Relaxed crystal structures

CeFe6Ga6 (Immm), relaxed in r2SCAN:
{"group": "Immm", "cell": {"a": 5.006, "b": 8.675, "c": 8.721}, "sites": [["Ce", "2a", 0, 0, 0], ["Fe", "4h", 0, 0.2609, 0.5], ["Fe", "8k", 0.25, 0.25, 0.25], ["Ga", "4g", 0, 0.3376, 0], ["Ga", "4i", 0, 0, 0.3489], ["Ga", "4j", 0.5, 0, 0.1973]]}

Lu2Fe3Al (R-3m), relaxed in r2SCAN:
{"group": "R-3m", "cell": {"a": 5.193, "c": 12.647}, "sites": [["Lu", "6c", 0, 0, 0.377], ["Fe", "9d", 0.5, 0, 0.5], ["Al", "3a", 0, 0, 0]]}

YFe5B2 (Immm), relaxed in r2SCAN:
{"group": "Immm", "cell": {"a": 3.275, "b": 6.608, "c": 8.703}, "sites": [["Y", "2a", 0, 0, 0], ["Fe", "2d", 0.5, 0, 0.5], ["Fe", "8l", 0, 0.1843, 0.3385], ["B", "4j", 0.5, 0, 0.2504]]}

YFe5B2 (P4/mmm), relaxed in r2SCAN:
{"group": "P4/mmm", "cell": {"a": 3.488, "c": 8.291}, "sites": [["Y", "1a", 0, 0, 0], ["Fe", "4i", 0, 0.5, 0.2884], ["Fe", "1d", 0.5, 0.5, 0.5], ["B", "2h", 0.5, 0.5, 0.1238]]}
